Relaxed point defects in HfTi4N6 (Cmcm)

Each is one defect in a periodic cell, named by the atoms that it adds and removes. Nearby atoms may have rearranged, and its site needn't be the most stable one. Unless it was free, the lattice is the bulk crystal's, which may come from another functional.

O in place of one N atom (Hf10N59OTi40), relaxed in r2SCAN:
110
Lattice="-7.4059 -4.9146 0 7.4059 -4.9146 0 0 0 15.1678" pbc="T T T"
N -4.444 -4.913 0
N -1.481 -4.914 0
N 1.481 -4.914 0
N 4.444 -4.913 0
N 0 -0.003 0.007
Ti -1.481 -8.501 0.689
Ti 1.481 -8.501 0.689
Ti -2.957 -3.584 0.694
Ti 0 -3.59 0.693
Ti 2.957 -3.584 0.694
N -2.968 -7.182 1.295
N 0 -7.182 1.293
N 2.968 -7.182 1.295
N -1.481 -2.27 1.303
N 1.481 -2.27 1.303
Ti 0 -0.939 1.903
Ti -4.448 -5.922 2.029
Ti -1.483 -5.925 2.025
Ti 1.483 -5.925 2.025
Ti 4.448 -5.922 2.029
N -5.926 -4.514 2.486
N -2.961 -4.513 2.485
N 0 -4.507 2.481
N 2.961 -4.513 2.485
N 5.926 -4.514 2.486
Hf 0 -8.359 3.792
N -4.465 -6.795 3.792
N -1.484 -6.787 3.792
N 1.484 -6.787 3.792
N 4.465 -6.795 3.792
Hf -1.489 -3.466 3.792
Hf 1.489 -3.466 3.792
Hf -4.443 -3.443 3.792
Hf 4.443 -3.443 3.792
O 0 -1.929 3.792
N -5.926 -4.514 5.098
N -2.961 -4.513 5.099
N 0 -4.507 5.103
N 2.961 -4.513 5.099
N 5.926 -4.514 5.098
Ti -4.448 -5.922 5.555
Ti -1.483 -5.925 5.559
Ti 1.483 -5.925 5.559
Ti 4.448 -5.922 5.555
Ti 0 -0.939 5.681
N -2.968 -7.182 6.289
N 0 -7.182 6.291
N 2.968 -7.182 6.289
N -1.481 -2.27 6.281
N 1.481 -2.27 6.281
Ti -1.481 -8.501 6.895
Ti 1.481 -8.501 6.895
Ti -2.957 -3.584 6.89
Ti 0 -3.59 6.891
Ti 2.957 -3.584 6.89
N -4.444 -4.913 7.584
N -1.481 -4.914 7.583
N 1.481 -4.914 7.583
N 4.444 -4.913 7.584
N 0 -0.003 7.576
Ti -2.958 -6.238 8.278
Ti 0 -6.238 8.278
Ti 2.958 -6.238 8.278
Ti -1.481 -1.331 8.27
Ti 1.481 -1.331 8.27
N -1.485 -7.557 8.879
N 1.485 -7.557 8.879
N -2.966 -2.65 8.873
N 0 -2.643 8.88
N 2.966 -2.65 8.873
Ti 0 -8.837 9.591
Ti -4.445 -3.907 9.612
Ti -1.482 -3.905 9.614
Ti 1.482 -3.905 9.614
Ti 4.445 -3.907 9.612
N -5.92 -5.318 10.065
N -2.963 -5.318 10.061
N 0 -5.318 10.062
N 2.963 -5.318 10.061
N 5.92 -5.318 10.065
N 0 -7.961 11.376
Hf -4.444 -6.379 11.376
Hf -1.478 -6.393 11.376
Hf 1.478 -6.393 11.376
Hf 4.444 -6.379 11.376
N -4.442 -3.043 11.376
N -1.482 -3.04 11.376
N 1.482 -3.04 11.376
N 4.442 -3.043 11.376
Hf 0 -1.462 11.376
N -5.92 -5.318 12.687
N -2.963 -5.318 12.69
N 0 -5.318 12.69
N 2.963 -5.318 12.69
N 5.92 -5.318 12.687
Ti -4.445 -3.907 13.14
Ti -1.482 -3.905 13.138
Ti 1.482 -3.905 13.138
Ti 4.445 -3.907 13.14
Ti 0 -8.837 13.16
N -1.485 -7.557 13.873
N 1.485 -7.557 13.873
N -2.966 -2.65 13.878
N 0 -2.643 13.871
N 2.966 -2.65 13.878
Ti -2.958 -6.238 14.473
Ti 0 -6.238 14.473
Ti 2.958 -6.238 14.473
Ti -1.481 -1.331 14.482
Ti 1.481 -1.331 14.482

S in place of one N atom (Hf10N59STi40), relaxed in r2SCAN:
110
Lattice="-7.4059 -4.9146 0 7.4059 -4.9146 0 0 0 15.1678" pbc="T T T"
Ti -1.484 -8.491 0.64
Ti 1.489 -8.491 0.639
Ti -2.946 -3.579 0.673
Ti 0.002 -3.593 0.676
Ti 2.95 -3.579 0.673
N -1.485 -2.252 1.216
N 1.489 -2.251 1.216
N -2.981 -7.178 1.263
N 0.002 -7.183 1.25
N 2.986 -7.178 1.263
Ti 0.003 -0.85 1.694
Ti -1.478 -5.965 1.993
Ti 1.483 -5.965 1.993
Ti -4.452 -5.947 2.033
Ti 4.456 -5.947 2.033
N -5.909 -4.486 2.441
N 5.913 -4.486 2.441
N -2.986 -4.547 2.46
N 0.002 -4.543 2.456
N 2.991 -4.547 2.46
Hf 0.002 -8.419 3.793
N -4.459 -6.84 3.793
N -1.465 -6.795 3.793
N 1.469 -6.796 3.793
N 4.464 -6.84 3.793
Hf -1.54 -3.636 3.793
Hf 1.545 -3.636 3.793
Hf -4.465 -3.459 3.793
Hf 4.469 -3.459 3.793
S 0.002 -1.765 3.792
N -5.909 -4.487 5.144
N -2.986 -4.546 5.125
N 0.002 -4.543 5.129
N 2.991 -4.547 5.125
N 5.913 -4.487 5.145
Ti -1.478 -5.965 5.593
Ti 1.483 -5.965 5.592
Ti -4.452 -5.946 5.554
Ti 4.456 -5.946 5.554
Ti 0.003 -0.851 5.891
N -2.981 -7.178 6.322
N 0.002 -7.183 6.335
N 2.986 -7.178 6.322
N -1.484 -2.251 6.37
N 1.489 -2.251 6.37
Ti -1.485 -8.491 6.946
Ti 1.489 -8.491 6.946
Ti -2.946 -3.579 6.912
Ti 0.002 -3.593 6.91
Ti 2.95 -3.579 6.913
N -4.439 -4.904 7.618
N -1.478 -4.912 7.598
N 1.482 -4.912 7.598
N 4.444 -4.904 7.619
N 0.002 -9.776 7.697
Ti -2.955 -6.233 8.3
Ti 0.003 -6.229 8.303
Ti 2.96 -6.233 8.3
Ti -1.478 -1.321 8.312
Ti 1.482 -1.321 8.312
N -1.491 -7.533 8.919
N 1.495 -7.533 8.919
N -2.967 -2.648 8.895
N 0.002 -2.638 8.915
N 2.972 -2.648 8.895
Ti 0.002 -8.835 9.593
Ti -4.44 -3.901 9.63
Ti -1.48 -3.903 9.631
Ti 1.484 -3.903 9.632
Ti 4.445 -3.901 9.63
N -5.906 -5.306 10.09
N -2.962 -5.306 10.071
N 0.002 -5.303 10.074
N 2.966 -5.306 10.071
N 5.911 -5.306 10.09
N 0.002 -7.939 11.376
Hf -4.44 -6.374 11.376
Hf -1.472 -6.405 11.377
Hf 1.477 -6.405 11.377
Hf 4.444 -6.374 11.376
N -4.436 -3.037 11.377
N -1.482 -3.033 11.377
N 1.487 -3.033 11.377
N 4.44 -3.037 11.377
Hf 0.002 -1.459 11.377
N -5.906 -5.306 12.663
N -2.962 -5.306 12.682
N 0.002 -5.303 12.68
N 2.967 -5.306 12.682
N 5.911 -5.306 12.663
Ti -4.44 -3.901 13.123
Ti -1.48 -3.903 13.122
Ti 1.484 -3.903 13.122
Ti 4.445 -3.901 13.123
Ti 0.002 -8.836 13.162
N -1.491 -7.533 13.834
N 1.495 -7.533 13.834
N 0.002 -2.638 13.839
N -2.967 -2.648 13.859
N 2.972 -2.648 13.858
Ti 0.003 -6.229 14.45
Ti -1.478 -1.32 14.442
Ti 1.482 -1.32 14.442
Ti -2.955 -6.234 14.454
Ti 2.96 -6.234 14.453
N 0.002 -9.776 15.056
N -4.44 -4.904 15.135
N 4.444 -4.904 15.135
N -1.478 -4.912 15.156
N 1.482 -4.912 15.156

C in place of one N atom (CHf10N59Ti40), relaxed in r2SCAN:
110
Lattice="-7.4059 -4.9146 0 7.4059 -4.9146 0 0 0 15.1678" pbc="T T T"
C -7.404 -4.914 0.001
N -4.438 -4.914 0.001
N -1.479 -4.914 0.001
N 1.483 -4.914 0.001
N 4.443 -4.914 0.001
Ti -1.47 -8.518 0.686
Ti 1.473 -8.518 0.685
Ti -2.953 -3.582 0.694
Ti 0.003 -3.595 0.7
Ti 2.958 -3.583 0.695
N -2.973 -7.166 1.288
N 0.002 -7.175 1.299
N 2.978 -7.164 1.286
N -1.489 -2.281 1.305
N 1.493 -2.281 1.306
Ti 0.002 -0.967 1.946
Ti -4.449 -5.919 2.039
Ti -1.487 -5.93 2.04
Ti 1.49 -5.932 2.044
Ti 4.454 -5.921 2.043
N -5.907 -4.504 2.49
N -2.963 -4.518 2.479
N 0.003 -4.516 2.474
N 2.967 -4.518 2.479
N 5.912 -4.504 2.49
Hf 0.003 -8.365 3.784
N -4.441 -6.786 3.797
N -1.479 -6.787 3.794
N 1.484 -6.787 3.795
N 4.446 -6.786 3.798
Hf -4.441 -3.447 3.8
Hf -1.476 -3.441 3.789
Hf 1.481 -3.441 3.788
Hf 4.446 -3.447 3.8
N 0.002 -1.884 3.8
N -5.925 -4.513 5.11
N -2.96 -4.511 5.107
N 0.002 -4.512 5.103
N 2.965 -4.511 5.107
N 5.93 -4.513 5.11
Ti 0.002 -1.034 5.508
Ti -4.441 -5.923 5.561
Ti -1.477 -5.916 5.569
Ti 1.483 -5.914 5.573
Ti 4.445 -5.92 5.566
N -2.958 -7.184 6.292
N 0.002 -7.184 6.293
N 2.963 -7.185 6.291
N -1.478 -2.268 6.296
N 1.483 -2.267 6.296
Ti -1.473 -8.509 6.888
Ti 1.479 -8.508 6.888
Ti -2.962 -3.59 6.891
Ti 0.002 -3.59 6.892
Ti 2.967 -3.59 6.892
N -7.404 -4.913 7.585
N -4.44 -4.913 7.585
N -1.478 -4.913 7.585
N 1.483 -4.913 7.585
N 4.444 -4.913 7.585
Ti -2.962 -6.237 8.278
Ti 0.002 -6.236 8.278
Ti 2.967 -6.236 8.278
Ti -1.474 -1.318 8.281
Ti 1.479 -1.317 8.281
N -1.478 -7.558 8.874
N 1.483 -7.559 8.873
N -2.958 -2.642 8.877
N 0.003 -2.642 8.877
N 2.963 -2.641 8.878
Ti -4.441 -3.903 9.608
Ti -1.478 -3.91 9.6
Ti 1.483 -3.912 9.597
Ti 4.446 -3.906 9.604
Ti 0.002 -8.792 9.661
N -5.925 -5.313 10.059
N -2.96 -5.315 10.062
N 0.002 -5.315 10.067
N 2.965 -5.315 10.063
N 5.93 -5.313 10.059
N 0.002 -7.942 11.369
Hf -4.442 -6.379 11.367
Hf -1.477 -6.386 11.381
Hf 1.481 -6.385 11.381
Hf 4.446 -6.379 11.369
N -4.442 -3.041 11.372
N -1.48 -3.04 11.375
N 1.484 -3.04 11.374
N 4.446 -3.04 11.371
Hf 0.002 -1.462 11.384
N -5.907 -5.323 12.679
N -2.964 -5.31 12.691
N 0.002 -5.31 12.695
N 2.968 -5.309 12.691
N 5.911 -5.323 12.679
Ti -4.45 -3.908 13.13
Ti -1.486 -3.896 13.129
Ti 1.491 -3.895 13.127
Ti 4.454 -3.906 13.127
Ti 0.002 -8.861 13.222
N -1.489 -7.546 13.864
N 1.493 -7.545 13.864
N -2.974 -2.663 13.883
N 0.002 -2.652 13.87
N 2.977 -2.662 13.883
Ti -2.953 -6.243 14.475
Ti 0.002 -6.234 14.469
Ti 2.957 -6.244 14.475
Ti -1.469 -1.309 14.484
Ti 1.473 -1.311 14.483

F in place of one N atom (FHf10N59Ti40), relaxed in r2SCAN:
110
Lattice="-7.4059 -4.9146 0 7.4059 -4.9146 0 0 0 15.1678" pbc="T T T"
N -1.478 -4.913 0.001
N 1.483 -4.913 0.002
Ti -1.481 -8.493 0.674
Ti 1.486 -8.494 0.674
Ti -2.949 -3.575 0.687
Ti 0.003 -3.586 0.691
Ti 2.954 -3.576 0.687
N -2.975 -7.18 1.294
N 0.002 -7.181 1.285
N 2.98 -7.18 1.294
N -1.469 -2.26 1.297
N 1.473 -2.26 1.296
Ti 0.002 -0.874 1.773
Ti -4.457 -5.926 2.034
Ti -1.482 -5.936 2.009
Ti 1.486 -5.936 2.008
Ti 4.462 -5.926 2.033
N -5.928 -4.511 2.482
N -2.968 -4.526 2.488
N 0.002 -4.504 2.481
N 2.973 -4.526 2.488
N 5.933 -4.511 2.482
Hf 0.002 -8.361 3.793
N -4.499 -6.82 3.793
N -1.481 -6.781 3.793
N 1.485 -6.782 3.793
N 4.502 -6.82 3.793
Hf -1.534 -3.554 3.793
Hf 1.539 -3.555 3.793
Hf -4.454 -3.438 3.793
Hf 4.458 -3.438 3.793
F 0.002 -1.931 3.794
N -5.929 -4.511 5.104
N -2.968 -4.526 5.097
N 0.002 -4.504 5.104
N 2.973 -4.525 5.097
N 5.933 -4.512 5.104
Ti -4.457 -5.925 5.553
Ti -1.481 -5.937 5.575
Ti 1.485 -5.937 5.575
Ti 4.462 -5.925 5.553
Ti 0.002 -0.874 5.813
N -2.975 -7.181 6.291
N 0.002 -7.181 6.302
N 2.98 -7.18 6.291
N -1.469 -2.26 6.29
N 1.473 -2.259 6.291
Ti -1.482 -8.492 6.912
Ti 1.486 -8.493 6.912
Ti -2.949 -3.576 6.898
Ti 0.003 -3.586 6.894
Ti 2.954 -3.576 6.898
N 0.003 -9.806 7.624
N -4.44 -4.909 7.59
N -1.478 -4.912 7.585
N 1.483 -4.912 7.585
N 4.445 -4.909 7.59
Ti -2.954 -6.236 8.282
Ti 0.003 -6.233 8.285
Ti 2.959 -6.235 8.282
Ti -1.478 -1.33 8.276
Ti 1.482 -1.33 8.277
N -1.488 -7.548 8.889
N 1.492 -7.547 8.89
N -2.966 -2.652 8.875
N 2.97 -2.652 8.875
N 0.002 -2.64 8.892
Ti 0.002 -8.845 9.578
Ti -4.442 -3.905 9.618
Ti -1.481 -3.903 9.619
Ti 1.485 -3.902 9.619
Ti 4.447 -3.905 9.618
N -5.911 -5.315 10.073
N -2.963 -5.314 10.063
N 0.002 -5.314 10.064
N 2.967 -5.314 10.063
N 5.916 -5.315 10.073
N 0.002 -7.954 11.377
Hf -4.441 -6.374 11.376
Hf -1.472 -6.402 11.377
Hf 1.477 -6.402 11.376
Hf 4.446 -6.373 11.376
N -4.437 -3.043 11.376
N -1.481 -3.037 11.377
N 1.486 -3.037 11.377
N 4.442 -3.042 11.376
Hf 0.002 -1.457 11.377
N -5.911 -5.315 12.68
N -2.963 -5.314 12.691
N 0.002 -5.314 12.689
N 2.968 -5.314 12.691
N 5.916 -5.315 12.68
Ti -4.442 -3.905 13.135
Ti -1.48 -3.902 13.133
Ti 1.485 -3.902 13.133
Ti 4.447 -3.906 13.135
Ti 0.002 -8.846 13.177
N -1.488 -7.547 13.864
N 1.493 -7.547 13.863
N -2.966 -2.652 13.878
N 2.97 -2.652 13.879
N 0.002 -2.64 13.862
Ti -2.954 -6.236 14.471
Ti 0.003 -6.233 14.467
Ti 2.959 -6.236 14.471
Ti -1.477 -1.329 14.478
Ti 1.481 -1.33 14.477
N 0.003 -9.805 15.128
N -4.44 -4.909 15.163
N 4.445 -4.909 15.163

Cl in place of one N atom (ClHf10N59Ti40), relaxed in r2SCAN:
110
Lattice="-7.4059 -4.9146 0 7.4059 -4.9146 0 0 0 15.1678" pbc="T T T"
Ti -1.483 -8.492 0.641
Ti 1.487 -8.492 0.64
Ti -2.947 -3.575 0.669
Ti 0.002 -3.589 0.678
Ti 2.951 -3.575 0.669
N -1.474 -2.247 1.232
N 1.478 -2.247 1.232
N -2.985 -7.18 1.27
N 0.002 -7.186 1.259
N 2.99 -7.18 1.27
Ti 0.003 -0.822 1.665
Ti -1.482 -5.962 1.977
Ti 1.486 -5.962 1.977
Ti -4.461 -5.946 2.033
Ti 4.466 -5.946 2.031
N -2.992 -4.551 2.466
N 2.997 -4.551 2.466
N -5.922 -4.492 2.454
N 0.002 -4.531 2.459
N 5.926 -4.492 2.453
Hf 0.002 -8.368 3.793
N -1.476 -6.775 3.793
N 1.48 -6.775 3.793
Hf -1.571 -3.68 3.793
Hf 1.576 -3.681 3.793
Hf 4.476 -3.45 3.793
Hf -4.471 -3.449 3.792
N -2.905 -1.943 3.793
N 2.91 -1.945 3.793
Cl 0.003 -1.787 3.793
N -2.992 -4.551 5.12
N 2.997 -4.552 5.12
N -5.921 -4.492 5.131
N 0.002 -4.532 5.127
N 5.926 -4.492 5.132
Ti -1.482 -5.963 5.608
Ti 1.486 -5.963 5.608
Ti -4.461 -5.945 5.554
Ti 4.466 -5.946 5.554
Ti 0.003 -0.823 5.921
N -2.985 -7.18 6.316
N 0.002 -7.186 6.326
N 2.99 -7.18 6.316
N -1.474 -2.248 6.353
N 1.479 -2.248 6.353
Ti -1.483 -8.493 6.945
Ti 1.487 -8.493 6.945
Ti -2.947 -3.575 6.916
Ti 0.002 -3.589 6.908
Ti 2.951 -3.574 6.916
N -4.439 -4.904 7.613
N -1.478 -4.913 7.595
N 1.482 -4.913 7.595
N 4.443 -4.904 7.613
N 0.002 -9.77 7.707
Ti -2.954 -6.236 8.297
Ti 0.002 -6.228 8.304
Ti 2.959 -6.236 8.297
Ti -1.475 -1.319 8.304
Ti 1.479 -1.319 8.303
N -1.493 -7.533 8.917
N 1.498 -7.533 8.917
N -2.967 -2.652 8.889
N 2.972 -2.652 8.889
N 0.002 -2.637 8.914
Ti 0.002 -8.84 9.585
Ti -4.442 -3.903 9.632
Ti -1.481 -3.901 9.629
Ti 1.486 -3.902 9.629
Ti 4.446 -3.903 9.632
N -5.904 -5.307 10.09
N -2.964 -5.307 10.069
N 0.002 -5.304 10.071
N 2.968 -5.307 10.069
N 5.908 -5.308 10.09
N 0.002 -7.937 11.377
Hf -4.441 -6.373 11.377
Hf -1.472 -6.406 11.377
Hf 1.476 -6.406 11.377
Hf 4.445 -6.373 11.377
N -4.435 -3.038 11.377
N -1.483 -3.035 11.377
N 1.487 -3.035 11.377
N 4.44 -3.038 11.377
Hf 0.002 -1.458 11.377
N -5.904 -5.307 12.663
N -2.964 -5.307 12.684
N 0.002 -5.304 12.682
N 2.968 -5.307 12.684
N 5.909 -5.307 12.663
Ti -4.442 -3.903 13.122
Ti -1.481 -3.902 13.124
Ti 1.485 -3.902 13.124
Ti 4.446 -3.903 13.123
Ti 0.002 -8.84 13.168
N -1.493 -7.533 13.837
N 1.498 -7.533 13.836
N 0.002 -2.637 13.839
N -2.967 -2.651 13.865
N 2.972 -2.651 13.864
Ti -1.475 -1.32 14.449
Ti 1.48 -1.32 14.45
Ti -2.955 -6.236 14.456
Ti 0.002 -6.228 14.45
Ti 2.959 -6.236 14.456
N 0.002 -9.77 15.047
N -4.439 -4.904 15.14
N 4.443 -4.904 15.14
N -1.477 -4.913 15.158
N 1.482 -4.913 15.158

B in place of one N atom (BHf10N59Ti40), relaxed in r2SCAN:
110
Lattice="-7.4059 -4.9146 0 7.4059 -4.9146 0 0 0 15.1678" pbc="T T T"
B -7.404 -4.914 0.001
N -4.429 -4.914 0.001
N -1.476 -4.914 0.001
N 1.48 -4.913 0.001
N 4.434 -4.913 0.001
Ti -1.493 -8.506 0.707
Ti 1.496 -8.506 0.706
Ti -2.954 -3.587 0.692
Ti 0.003 -3.592 0.7
Ti 2.959 -3.587 0.693
N -2.978 -7.158 1.291
N 0.002 -7.169 1.31
N 2.983 -7.157 1.29
N -1.489 -2.284 1.307
N 1.494 -2.284 1.308
Ti -4.451 -5.92 2.046
Ti -1.484 -5.923 2.034
Ti 1.488 -5.924 2.038
Ti 4.455 -5.922 2.05
Ti 0.003 -0.99 1.982
N -5.903 -4.505 2.495
N -2.964 -4.517 2.482
N 0.003 -4.513 2.475
N 2.968 -4.518 2.482
N 5.908 -4.505 2.496
Hf 0.002 -8.362 3.78
N -4.442 -6.785 3.8
N -1.48 -6.784 3.795
N 1.484 -6.784 3.796
N 4.447 -6.786 3.801
Hf -4.442 -3.445 3.805
Hf -1.478 -3.442 3.792
Hf 1.483 -3.442 3.792
Hf 4.447 -3.445 3.804
N 0.002 -1.889 3.816
N -5.926 -4.512 5.111
N -2.959 -4.511 5.108
N 0.002 -4.513 5.104
N 2.964 -4.511 5.108
N 5.931 -4.512 5.111
Ti 0.002 -1.024 5.523
Ti -4.441 -5.92 5.568
Ti -1.477 -5.919 5.564
Ti 1.482 -5.917 5.568
Ti 4.445 -5.917 5.573
N -2.959 -7.185 6.291
N 0.003 -7.182 6.294
N 2.964 -7.185 6.29
N -1.478 -2.267 6.298
N 1.483 -2.267 6.298
Ti -1.475 -8.506 6.89
Ti 1.48 -8.506 6.89
Ti -2.961 -3.59 6.892
Ti 0.002 -3.59 6.893
Ti 2.966 -3.59 6.893
N -7.404 -4.913 7.585
N -4.44 -4.913 7.585
N -1.478 -4.913 7.585
N 1.483 -4.913 7.585
N 4.445 -4.913 7.585
Ti -2.961 -6.236 8.277
Ti 0.002 -6.236 8.277
Ti 2.966 -6.236 8.277
Ti -1.475 -1.32 8.28
Ti 1.48 -1.32 8.28
N -1.479 -7.559 8.871
N 1.483 -7.559 8.871
N -2.958 -2.641 8.879
N 0.003 -2.644 8.875
N 2.963 -2.641 8.879
Ti 0.002 -8.802 9.646
Ti -4.441 -3.906 9.601
Ti -1.477 -3.908 9.605
Ti 1.482 -3.91 9.602
Ti 4.446 -3.909 9.597
N -5.926 -5.314 10.058
N -2.959 -5.315 10.061
N 0.002 -5.313 10.065
N 2.964 -5.316 10.061
N 5.93 -5.315 10.059
N 0.002 -7.938 11.353
Hf -4.442 -6.381 11.363
Hf -1.478 -6.385 11.377
Hf 1.483 -6.385 11.378
Hf 4.446 -6.382 11.365
N -4.443 -3.041 11.369
N -1.48 -3.042 11.374
N 1.485 -3.042 11.374
N 4.447 -3.041 11.368
Hf 0.002 -1.465 11.388
N -5.904 -5.321 12.674
N -2.964 -5.31 12.688
N 0.003 -5.314 12.694
N 2.968 -5.309 12.688
N 5.908 -5.321 12.674
Ti -4.451 -3.907 13.123
Ti -1.484 -3.904 13.135
Ti 1.489 -3.903 13.131
Ti 4.455 -3.905 13.12
Ti 0.002 -8.837 13.187
N -1.489 -7.543 13.862
N 1.494 -7.543 13.862
N -2.979 -2.669 13.879
N 0.002 -2.657 13.86
N 2.983 -2.67 13.88
Ti -2.954 -6.24 14.476
Ti 0.002 -6.235 14.469
Ti 2.959 -6.24 14.477
Ti -1.493 -1.321 14.463
Ti 1.496 -1.321 14.463
